Relaxed surfaces of Lu2CuAl3 (R-3m)

Miller indices refer to the conventional cell with roughly a = 5.5 Å, c = 12.8 Å. A slab's termination, or an adsorbate's site, needn't be the most stable one. Unless it was free, the lattice is the bulk crystal's, which may come from another functional.

A (10-11) slab (12 Al, 4 Cu and 8 Lu atoms), relaxed in r2SCAN with the first 12 atoms held:
24
Lattice="5.296 0 0 -2.5115 4.6626 0 0 0 31.2404" pbc="T T F"
Lu -1.093 3.815 12.035
Al 1.529 2.25 12.583
Lu 4.15 0.684 13.132
Al 1.529 0.668 14.791
Cu 0.273 3 14.791
Al 2.921 3 14.791
Lu 4.203 0.653 16.45
Al -0.983 3.75 16.998
Lu 1.639 2.184 17.547
Al -0.983 2.168 19.206
Cu -2.238 4.5 19.206
Al 0.41 4.5 19.206
Lu 1.485 2.276 7.718
Al 4.076 0.729 8.019
Lu -1.124 3.834 8.746
Cu 2.789 1.497 10.326
Al 0.13 1.491 10.364
Al 1.534 3.841 10.364
Lu 1.7 2.148 20.87
Al 4.352 0.564 21.389
Lu -0.896 3.698 22.072
Cu 2.985 1.38 23.351
Al 0.365 1.354 23.621
Al 1.765 3.7 23.621

A (10-11) slab (24 Al, 8 Cu and 16 Lu atoms), relaxed in r2SCAN with the first 26 atoms held:
48
Lattice="5.4308 0 0 0 9.0938 0 0 0 32.8993" pbc="T T F"
Lu 2.715 2.894 12.035
Lu 0 7.441 12.035
Al 0 4.388 12.583
Al 2.715 8.935 12.583
Lu 0 1.334 13.132
Lu 2.715 5.881 13.132
Cu 2.715 1.304 14.791
Al 1.358 3.577 14.791
Al 4.073 3.577 14.791
Cu 0 5.85 14.791
Al 1.358 8.124 14.791
Al 4.073 8.124 14.791
Lu 0 1.273 16.45
Lu 2.715 5.82 16.45
Al 2.715 2.766 16.998
Al 0 7.313 16.998
Lu 0 4.26 17.547
Lu 2.715 8.806 17.547
Al 1.358 1.955 19.206
Al 4.073 1.955 19.206
Cu 2.715 4.229 19.206
Al 1.358 6.502 19.206
Al 4.073 6.502 19.206
Cu 0 8.776 19.206
Lu 0 4.198 20.864
Lu 2.715 8.745 20.864
Lu 0 4.473 7.767
Al 2.715 5.919 8.074
Al 0 1.545 8.209
Lu 2.715 2.801 8.659
Lu 0 7.589 8.687
Al 1.359 0.649 10.372
Al 4.071 0.649 10.372
Cu 0 2.946 10.421
Al 1.37 5.219 10.36
Al 4.06 5.219 10.36
Cu 2.715 7.455 10.38
Al 0 1.132 21.432
Al 2.715 5.674 21.401
Lu 2.715 2.671 21.927
Lu 0 7.194 22.089
Cu 2.715 7.233 23.383
Cu 0 2.645 23.633
Al 1.341 4.927 23.633
Al 4.09 4.927 23.633
Al 1.372 0.333 23.651
Al 4.059 0.333 23.651
Lu 2.715 2.653 25.036

A (02-21) slab (30 Al, 10 Cu and 20 Lu atoms), relaxed in r2SCAN:
60
Lattice="9.0938 0 0 3.2433 10.3661 0 0 0 26.8047" pbc="T T F"
Cu 3.257 10.359 8.19
Lu 6.086 3.805 8.506
Lu 7.71 8.948 8.503
Al 6.787 0.718 8.666
Al 8.43 5.9 8.697
Al 2.299 0.723 8.778
Al 4.72 8.457 8.776
Al 3.116 3.32 8.874
Al 3.911 5.859 8.875
Lu 9.134 2.814 9.033
Lu 10.77 8.024 9.027
Cu 4.535 1.419 9.918
Cu 6.159 6.612 9.933
Lu 10.661 5.204 10.83
Lu 9.015 0.02 10.881
Al 6.796 2.134 11.043
Al 7.616 4.741 11.05
Al 8.417 7.315 11.047
Al 9.229 9.918 11.039
Al 2.241 2.132 11.098
Al 3.881 7.331 11.101
Lu 4.596 4.254 11.432
Lu 6.207 9.437 11.391
Cu 9.08 2.844 12.203
Cu 10.707 8.035 12.201
Lu 4.53 1.431 13.111
Lu 6.146 6.613 13.142
Al 1.463 0.965 13.402
Al 2.263 3.554 13.399
Al 6.828 3.553 13.406
Al 3.084 6.148 13.402
Al 3.906 8.742 13.406
Al 8.434 8.743 13.399
Lu 7.489 0.499 13.694
Lu 9.117 5.683 13.663
Cu 4.556 4.261 14.604
Cu 6.182 9.453 14.602
Lu 9.056 2.859 15.414
Lu 10.666 8.042 15.372
Al 2.287 4.965 15.703
Al 3.927 10.164 15.707
Al 6.034 2.378 15.766
Al 6.845 4.981 15.757
Al 7.647 7.556 15.755
Al 8.466 10.162 15.762
Lu 3.004 1.91 15.923
Lu 4.601 7.092 15.975
Cu 7.484 0.511 16.886
Cu 9.103 5.684 16.871
Lu 4.492 4.272 17.778
Lu 6.129 9.482 17.772
Al 2.257 6.437 17.93
Al 3.053 8.976 17.931
Al 0.626 1.207 18.027
Al 1.449 3.839 18.029
Al 5.232 1.212 18.139
Al 6.833 6.396 18.108
Lu 7.552 3.348 18.301
Lu 9.177 8.492 18.298
Cu 2.911 1.937 18.615

A (01-12) slab (24 Al, 8 Cu and 16 Lu atoms), relaxed in r2SCAN:
48
Lattice="5.296 0 0 0 10.8617 0 0 0 30.4014" pbc="T T F"
Al 0.142 8.146 7.721
Cu 2.928 8.146 7.989
Lu 4.174 5.459 8.546
Lu 4.174 10.833 8.546
Al 1.507 1.397 9.511
Al 1.507 4.034 9.511
Al 1.506 6.747 9.516
Al 1.506 9.545 9.516
Lu 4.216 2.715 10.505
Lu 4.204 8.146 10.476
Cu 0.267 0.009 11.396
Al 2.932 0.02 11.389
Cu 0.267 5.422 11.396
Al 2.932 5.411 11.389
Lu 1.652 2.715 12.382
Lu 1.638 8.146 12.357
Al 4.32 1.356 13.311
Al 4.32 4.075 13.311
Al 4.309 6.786 13.3
Al 4.309 9.506 13.3
Lu 1.69 5.434 14.258
Lu 1.69 10.859 14.258
Al 0.413 2.715 15.209
Cu 3.064 2.715 15.211
Al 0.407 8.146 15.193
Cu 3.052 8.146 15.19
Lu 4.425 0.003 16.143
Lu 4.425 5.428 16.143
Al 1.806 1.355 17.101
Al 1.806 4.075 17.101
Al 1.795 6.786 17.09
Al 1.795 9.506 17.09
Lu 4.477 2.715 18.045
Lu 4.463 8.146 18.019
Cu 0.553 5.44 19.006
Al 3.184 5.451 19.012
Al 3.184 10.842 19.012
Cu 0.553 10.853 19.006
Lu 1.911 2.715 19.925
Lu 1.899 8.146 19.896
Al 4.609 1.316 20.886
Al 4.609 4.114 20.886
Al 4.608 6.828 20.891
Al 4.608 9.465 20.891
Lu 1.941 0.028 21.856
Lu 1.941 5.402 21.856
Cu 3.187 2.715 22.413
Al 0.678 2.715 22.68

A (11-23) slab (30 Al, 10 Cu and 20 Lu atoms), relaxed in r2SCAN:
60
Lattice="5.296 0 0 0.2731 17.9698 0 0 0 26.6952" pbc="T T F"
Al 4.003 2.196 7.887
Lu 4.196 6.895 8.467
Lu 1.666 15.874 8.458
Al 1.562 8.611 8.71
Al 4.294 17.623 8.685
Al 0.206 4.079 8.781
Al 2.896 13.032 8.796
Lu 1.432 1.259 9.024
Cu 2.882 4.097 8.988
Lu 4.283 10.241 9.03
Cu 0.357 13.124 9.047
Al 1.555 6.117 9.864
Al 4.294 15.106 9.862
Lu 1.662 10.982 10.771
Lu 4.176 1.993 10.877
Cu 0.282 8.098 11.017
Al 2.937 8.124 11.016
Al 0.426 17.107 11.017
Cu 3.063 17.1 11.015
Al 1.517 3.65 11.105
Al 4.271 12.611 11.085
Lu 4.224 5.303 11.344
Lu 1.684 14.26 11.328
Al 1.54 1.159 12.205
Al 4.325 10.142 12.178
Lu 1.648 6.061 13.103
Lu 4.418 15.052 13.061
Al 4.313 7.69 13.348
Al 0.421 12.164 13.328
Cu 3.066 12.171 13.345
Al 1.802 16.675 13.348
Cu 0.265 3.21 13.35
Al 2.91 3.217 13.367
Lu 4.209 0.329 13.634
Lu 1.683 9.319 13.592
Al 4.301 5.239 14.517
Al 1.791 14.222 14.49
Lu 1.647 1.121 15.367
Lu 4.403 10.078 15.351
Al 4.355 2.77 15.61
Al 1.814 11.731 15.59
Al 0.394 7.257 15.679
Cu 3.049 7.283 15.678
Al 3.178 16.243 15.678
Cu 0.541 16.25 15.68
Lu 4.451 13.388 15.818
Lu 1.669 4.399 15.924
Al 4.333 0.275 16.833
Al 1.775 9.263 16.831
Cu 2.974 2.257 17.648
Lu 4.344 5.14 17.665
Cu 0.449 11.284 17.707
Lu 1.899 14.121 17.671
Al 0.434 2.349 17.9
Al 3.125 11.301 17.915
Al 1.769 6.77 17.986
Al 4.606 15.727 18.01
Lu 4.43 8.486 18.228
Lu 1.938 17.476 18.237
Al 4.624 13.185 18.809

A (0001) slab (24 Al, 8 Cu and 16 Lu atoms), relaxed in r2SCAN with the first 26 atoms held:
48
Lattice="5.4308 0 0 0 9.4065 0 0 0 32.3123" pbc="T T F"
Lu 0 3.135 11.888
Lu 2.715 7.839 11.888
Cu 0 0 12.431
Cu 2.715 4.703 12.431
Lu 2.715 1.568 12.974
Lu 0 6.271 12.974
Al 0 1.568 14.565
Al 1.358 3.919 14.565
Al 4.073 3.919 14.565
Al 2.715 6.271 14.565
Al 1.358 8.623 14.565
Al 4.073 8.623 14.565
Lu 2.715 1.568 16.156
Lu 0 6.271 16.156
Cu 0 3.135 16.699
Cu 2.715 7.839 16.699
Lu 0 0 17.242
Lu 2.715 4.703 17.242
Al 2.715 0 18.833
Al 1.358 2.352 18.833
Al 4.073 2.352 18.833
Al 0 4.703 18.833
Al 1.358 7.055 18.833
Al 4.073 7.055 18.833
Lu 0 0 20.424
Lu 2.715 4.703 20.424
Lu 0 0.005 7.716
Cu 2.715 1.257 8.273
Cu 0 6.511 8.388
Lu 0 3.227 8.644
Lu 2.715 7.691 8.611
Al 2.715 3.128 10.241
Al 1.342 0.791 10.327
Al 4.089 0.791 10.327
Al 1.358 5.464 10.319
Al 4.073 5.464 10.319
Al 0 7.874 10.398
Cu 2.715 1.563 20.93
Cu 0 6.278 20.963
Lu 2.715 7.851 21.512
Lu 0 3.134 21.685
Al 2.715 3.138 23.028
Al 1.369 0.795 23.076
Al 4.062 0.795 23.076
Al 1.368 5.5 23.068
Al 4.063 5.5 23.068
Al 0 7.845 23.134
Lu 2.715 7.85 24.524

A (20-25) slab (36 Al, 12 Cu and 24 Lu atoms), relaxed in r2SCAN:
72
Lattice="10.8617 0 0 -2.7154 11.5893 0 0 0 25.6326" pbc="T T F"
Cu -0.001 0.074 7.999
Lu 5.409 4.934 7.959
Lu 0.024 4.95 7.954
Al 1.389 2.192 8.481
Al 9.473 2.195 8.479
Al 4.052 2.256 8.525
Al 6.806 2.26 8.522
Al 0.012 7.945 8.479
Al 5.418 7.94 8.483
Lu -0.055 10.956 9.046
Lu 5.485 10.955 9.044
Lu 2.716 8.951 9.403
Lu 8.146 9.013 9.4
Cu 2.692 4.183 9.451
Cu 8.169 4.18 9.456
Al 5.431 0.513 10.112
Al -1.355 6.318 10.211
Al 1.353 6.31 10.233
Al 4.073 6.302 10.23
Al 6.789 6.311 10.209
Al 0.001 0.591 10.33
Lu -0.003 3.594 10.884
Lu 5.432 3.6 10.936
Cu 0.001 8.4 11.071
Cu 5.43 8.4 11.072
Lu 2.723 1.673 11.326
Lu 8.139 1.671 11.325
Al -1.355 10.507 11.901
Al 1.369 10.503 11.868
Al 4.062 10.504 11.87
Al 6.785 10.507 11.903
Al 2.707 4.733 12.02
Al 8.154 4.733 12.016
Lu 2.72 7.778 12.512
Lu 8.142 7.771 12.51
Cu 5.43 1.01 12.757
Cu 0 1.036 12.875
Lu -0.004 5.857 13.12
Lu 5.435 5.864 13.122
Al 0.008 8.902 13.613
Al 5.424 8.902 13.617
Al 4.07 3.128 13.732
Al 6.792 3.128 13.73
Al 1.346 3.132 13.765
Al 9.515 3.131 13.763
Lu 2.708 0.373 14.307
Lu 8.154 0.375 14.308
Cu 2.715 5.235 14.561
Cu 8.147 5.235 14.56
Lu 2.718 10.041 14.749
Lu 8.145 10.035 14.696
Al 5.43 1.454 15.303
Al -1.357 7.333 15.403
Al 1.362 7.325 15.399
Al 4.07 7.317 15.421
Al 6.788 7.324 15.424
Al 0 1.533 15.521
Lu 5.431 4.622 16.232
Lu -0.001 4.685 16.229
Cu 0.023 9.452 16.182
Cu 5.408 9.455 16.177
Lu 2.77 2.679 16.587
Lu 8.092 2.68 16.589
Al 8.159 5.695 17.15
Al -1.337 11.379 17.107
Al 6.771 11.375 17.11
Al 2.704 5.69 17.154
Al 1.326 11.443 17.152
Al 4.105 11.44 17.154
Cu 5.432 1.972 17.634
Lu 2.692 8.685 17.679
Lu 8.168 8.701 17.673

A (01-15) slab (30 Al, 10 Cu and 20 Lu atoms), relaxed in r2SCAN:
60
Lattice="9.3293 0 0 -3.1614 10.3914 0 0 0 26.4853" pbc="T T F"
Al 2.215 3.503 7.828
Lu 6.717 2.064 8.481
Lu 5.141 7.223 8.51
Al 0.6 1.576 8.735
Al -0.207 4.217 8.739
Cu 4.322 4.15 8.88
Al -1.043 6.801 8.858
Al -1.809 9.345 8.859
Lu 3.603 1.047 8.98
Lu 1.992 6.324 8.981
Cu 2.773 9.355 8.952
Al 6.683 4.868 9.778
Al 5.134 10.08 9.805
Lu 0.484 8.659 10.72
Lu 2.076 3.467 10.793
Cu 1.255 0.395 11.014
Al 5.946 0.417 10.999
Al 5.153 2.97 10.992
Cu -0.308 5.565 11.013
Al 4.346 5.588 11.001
Al 3.575 8.162 11.012
Lu 8.253 2.5 11.199
Lu 6.621 7.702 11.259
Al 3.559 1.084 12.125
Al 1.984 6.277 12.138
Lu 6.627 4.858 12.941
Lu 5.048 10.05 12.979
Cu 5.872 1.762 13.233
Al 0.403 4.38 13.243
Al -0.389 6.975 13.233
Al -1.178 9.576 13.243
Al 1.194 1.785 13.253
Cu 4.263 6.998 13.252
Lu 3.508 3.902 13.544
Lu 1.925 9.101 13.506
Al 8.151 2.483 14.348
Al 6.575 7.676 14.36
Lu 3.514 1.058 15.226
Lu 1.882 6.26 15.286
Al 6.56 0.598 15.473
Cu 1.114 3.195 15.472
Al 5.789 3.172 15.485
Al 4.982 5.79 15.493
Al 4.189 8.343 15.486
Cu -0.449 8.365 15.471
Lu -1.271 5.293 15.693
Lu 0.322 0.101 15.765
Al 3.452 3.892 16.707
Al 1.839 9.072 16.681
Lu 8.143 2.436 17.504
Lu 6.532 7.713 17.506
Cu 4.201 9.796 17.533
Al 1.848 1.959 17.627
Cu 5.813 4.61 17.605
Al -0.546 9.806 17.626
Al 1.012 4.543 17.747
Al 0.206 7.184 17.751
Lu 4.994 1.537 17.975
Lu 3.418 6.696 18.005
Al -1.41 5.257 18.658

A (21-31) slab (36 Al, 12 Cu and 24 Lu atoms), relaxed in r2SCAN:
72
Lattice="5.296 0 0 -0.8192 23.3816 0 0 0 25.8046" pbc="T T F"
Al 3.68 5.015 7.773
Lu 3.902 0.189 8.036
Lu 0.81 11.867 7.986
Al 1.015 8.872 8.513
Al 2.103 14.627 8.48
Al 3.247 20.581 8.467
Al -0.092 2.994 8.557
Cu 2.553 2.95 8.768
Cu 4.749 14.554 8.754
Lu 1.09 5.758 9.124
Lu 3.323 17.462 9.094
Al 1.255 0.9 9.416
Al 3.441 12.53 9.391
Lu 3.653 7.65 9.502
Lu 0.6 19.491 9.493
Al 0.709 16.32 10.06
Cu 2.199 10.44 10.322
Al 4.861 10.383 10.273
Al 1.842 22.122 10.304
Cu 4.467 22.155 10.31
Al 3.827 4.549 10.364
Lu 0.788 13.138 10.929
Lu 3.883 1.476 10.999
Al 0.98 8.255 11.117
Al 3.218 19.97 11.084
Lu 3.372 15.067 11.321
Lu 1.169 3.367 11.452
Cu 1.972 17.784 11.91
Al 4.627 17.816 11.93
Al 2.402 6.116 12.03
Cu 5.05 6.095 12.044
Al 3.482 11.948 12.044
Al 1.252 0.277 12.081
Lu 3.61 8.872 12.617
Lu 0.553 20.565 12.606
Al 0.705 15.652 12.816
Al 3.772 3.945 12.989
Lu 0.867 10.725 13.188
Lu 3.105 22.413 13.199
Al 3.225 19.32 13.723
Al 0.995 7.649 13.761
Al 2.075 13.481 13.774
Cu 4.723 13.503 13.761
Cu 2.505 1.813 13.894
Al 5.146 1.781 13.874
Lu 3.307 16.23 14.353
Lu 1.105 4.53 14.484
Al 3.497 11.342 14.687
Al 0.44 23.009 14.72
Lu 0.593 18.121 14.805
Lu 3.688 6.46 14.876
Al 0.65 15.048 15.441
Cu 2.278 9.158 15.483
Al 4.912 9.214 15.532
Cu 4.486 20.823 15.494
Al 1.816 20.857 15.5
Al 3.768 3.277 15.745
Lu 3.877 0.106 16.312
Lu 0.824 11.947 16.303
Al 1.036 7.067 16.413
Al 3.221 18.697 16.389
Lu 1.154 2.136 16.71
Lu 3.387 13.839 16.681
Cu 1.924 16.647 17.036
Cu 5.023 5.044 17.051
Al 4.569 16.604 17.248
Al 2.374 4.97 17.325
Al 3.462 10.725 17.292
Al 0.41 22.398 17.338
Lu 3.667 7.73 17.818
Lu 0.575 19.408 17.769
Al 0.797 14.582 18.032

A (10-14) slab (15 Al, 5 Cu and 10 Lu atoms), relaxed in r2SCAN with the first 8 atoms held:
30
Lattice="5.4308 0 0 0 7.5856 0 0 0 28.4714" pbc="T T F"
Al 2.715 3.602 12.913
Cu 0 7.395 12.913
Al 1.358 1.658 14.236
Al 4.073 1.658 14.236
Lu 0 4.497 14.228
Lu 2.715 6.404 14.244
Cu 2.715 3.507 15.559
Al 0 7.3 15.559
Cu 0 7.4 7.992
Lu 2.715 6.629 8.821
Al 1.372 1.845 8.965
Al 4.059 1.845 8.965
Lu 0 4.66 8.957
Cu 2.715 3.721 10.135
Al 0 7.509 10.387
Lu 2.715 0.773 11.586
Lu 0 2.724 11.593
Al 1.366 5.529 11.559
Al 4.065 5.529 11.559
Lu 2.715 0.603 16.852
Lu 0 2.544 16.893
Al 1.36 5.36 16.905
Al 4.071 5.36 16.905
Cu 0 7.224 18.077
Al 2.715 3.429 18.286
Al 1.347 1.395 19.467
Al 4.084 1.395 19.467
Lu 0 4.308 19.503
Lu 2.715 6.291 19.626
Al 0 7.033 20.661

A (12-32) slab (36 Al, 12 Cu and 24 Lu atoms), relaxed in r2SCAN:
72
Lattice="9.3293 0 0 2.6964 13.6445 0 0 0 25.5171" pbc="T T F"
Al 1.466 6.924 7.721
Cu 9.098 0.166 8.088
Lu 7.039 2.139 8.109
Lu 3.704 8.953 8.116
Al 0.78 2.404 8.492
Al 6.769 9.261 8.544
Al 9.648 12.618 8.507
Al 3.709 5.88 8.616
Lu 3.757 2.864 8.92
Lu 9.809 9.583 8.911
Al 6.04 4.76 9.304
Al 2.701 11.6 9.268
Cu 1.475 4.861 9.43
Cu 7.521 11.592 9.521
Lu 5.028 13.615 9.613
Lu 8.388 6.82 9.662
Al 5.369 0.44 10.025
Al 8.502 3.819 10.173
Al 5.167 10.621 10.2
Al 2.174 7.277 10.259
Lu 8.54 0.787 10.65
Lu 5.265 7.58 10.672
Al 1.504 2.776 11.048
Cu 6.18 2.791 11.041
Cu 2.873 9.64 11.089
Al 7.519 9.563 11.101
Lu 3.79 4.854 11.519
Lu 9.777 11.656 11.496
Al 3.858 1.779 11.849
Al 6.894 5.212 11.876
Al 9.886 8.59 11.915
Al 3.561 12.02 11.859
Lu 9.98 5.52 12.306
Lu 6.646 12.369 12.264
Cu 1.575 0.758 12.714
Al 6.229 0.766 12.696
Al 2.945 7.593 12.821
Cu 7.599 7.602 12.803
Lu 8.523 2.839 13.211
Lu 5.225 9.635 13.253
Al 2.28 3.147 13.641
Al 11.314 13.414 13.602
Al 5.316 6.58 13.668
Al 8.31 9.983 13.658
Lu 5.384 3.505 13.998
Lu 2.094 10.348 14.021
Al 4.351 12.441 14.417
Cu 8.998 12.364 14.428
Cu 2.994 5.568 14.477
Al 7.67 5.583 14.469
Lu 3.91 0.78 14.845
Lu 9.964 7.572 14.867
Al 7 1.082 15.258
Al 10.001 4.54 15.344
Al 6.704 11.383 15.317
Al 3.806 7.919 15.492
Lu 0.786 1.54 15.855
Lu 6.842 8.389 15.904
Cu 4.349 10.411 15.996
Cu 7.699 3.498 16.087
Al 3.134 3.6 16.213
Al 9.17 10.404 16.249
Lu 5.417 5.495 16.597
Lu 11.391 12.42 16.606
Al 5.465 2.479 16.901
Al 8.394 5.955 17.025
Al 2.223 9.385 17.01
Al 5.102 12.742 16.973
Lu 2.136 6.22 17.408
Cu 9.405 8.193 17.429
Lu 8.167 13.051 17.402
Al 7.708 1.435 17.796

A (11-20) slab (15 Al, 5 Cu and 10 Lu atoms), relaxed in r2SCAN with the first 12 atoms held:
30
Lattice="5.296 0 0 -0.2731 7.5807 0 0 0 27.4594" pbc="T T F"
Cu 0 0 11.693
Al 2.648 0 11.693
Lu 3.877 2.848 11.693
Lu 1.146 4.732 11.693
Al 1.256 1.895 13.051
Al 3.767 5.686 13.051
Lu 3.93 0.942 14.409
Al -0.137 3.79 14.409
Cu 2.511 3.79 14.409
Lu 1.093 6.639 14.409
Al 1.256 1.895 15.766
Al 3.767 5.686 15.766
Al 1.347 1.921 7.738
Al 3.676 5.659 7.738
Lu 3.942 0.956 8.914
Al -0.137 3.79 8.935
Lu 1.08 6.625 8.914
Cu 2.511 3.79 9.117
Al 1.232 1.887 10.362
Al 3.791 5.694 10.362
Cu 0 0 17.136
Al 2.648 0 17.125
Lu 3.878 2.833 17.104
Lu 1.145 4.748 17.104
Al 1.224 1.833 18.559
Al 3.799 5.747 18.559
Cu 2.511 3.79 19.52
Lu 3.913 1.065 19.784
Al -0.137 3.79 19.806
Lu 1.11 6.516 19.784

A (10-17) slab (42 Al, 14 Cu and 28 Lu atoms), relaxed in r2SCAN:
84
Lattice="5.4308 0 0 0 23.55 0 0 0 27.1735" pbc="T T F"
Al 2.715 2.266 7.775
Lu 0 9.006 7.972
Lu 2.715 20.702 8.015
Al 1.364 0.111 8.525
Al 4.067 0.111 8.525
Al 1.334 11.874 8.496
Al 4.097 11.874 8.496
Cu 0 5.957 8.746
Cu 2.715 17.661 8.761
Lu 0 2.87 8.956
Lu 2.715 14.653 9.059
Lu 2.715 4.796 9.39
Al 2.715 9.724 9.355
Lu 0 16.632 9.385
Al 0 21.478 9.351
Cu 0 13.497 10.027
Al 1.372 7.525 10.209
Al 4.059 7.525 10.209
Al 1.353 19.284 10.243
Al 4.078 19.284 10.243
Cu 2.715 1.573 10.27
Lu 0 10.25 10.806
Lu 2.715 22.033 10.818
Al 0 5.302 11.094
Al 2.715 17.094 11.131
Lu 2.715 12.193 11.238
Lu 0 0.393 11.278
Al 1.347 14.916 11.823
Al 4.084 14.916 11.823
Al 1.362 3.131 11.853
Al 4.069 3.131 11.853
Cu 2.715 8.986 11.894
Cu 0 20.776 11.906
Lu 2.715 5.878 12.468
Lu 0 17.67 12.504
Al 2.715 0.94 12.747
Al 0 12.73 12.692
Lu 0 7.765 12.974
Lu 2.715 19.531 13.022
Cu 0 4.641 13.587
Al 1.359 10.541 13.564
Al 4.072 10.541 13.564
Cu 2.715 16.416 13.587
Al 1.359 22.291 13.609
Al 4.072 22.291 13.609
Lu 0 1.517 14.2
Lu 2.715 13.301 14.152
Al 2.715 8.342 14.426
Al 0 20.102 14.481
Lu 2.715 3.404 14.705
Lu 0 15.162 14.67
Cu 2.715 0.296 15.28
Al 1.362 6.151 15.321
Al 4.069 6.151 15.321
Cu 0 12.057 15.267
Al 1.347 17.916 15.351
Al 4.084 17.916 15.351
Lu 0 8.889 15.896
Lu 2.715 20.639 15.936
Al 2.715 15.739 16.042
Al 0 3.98 16.079
Lu 2.715 10.799 16.356
Lu 0 22.582 16.367
Cu 2.715 7.709 16.903
Al 1.353 13.548 16.93
Al 4.078 13.548 16.93
Al 1.372 1.757 16.964
Al 4.059 1.757 16.964
Cu 0 19.335 17.147
Lu 2.715 4.487 17.784
Al 0 11.354 17.822
Lu 0 16.2 17.789
Al 2.715 23.108 17.818
Lu 2.715 18.179 18.115
Lu 0 6.413 18.218
Cu 0 3.326 18.427
Cu 2.715 15.172 18.412
Al 1.364 9.171 18.648
Al 4.067 9.171 18.648
Al 1.334 20.958 18.677
Al 4.097 20.958 18.677
Lu 0 0.277 19.201
Lu 2.715 12.131 19.158
Al 2.715 7.016 19.398
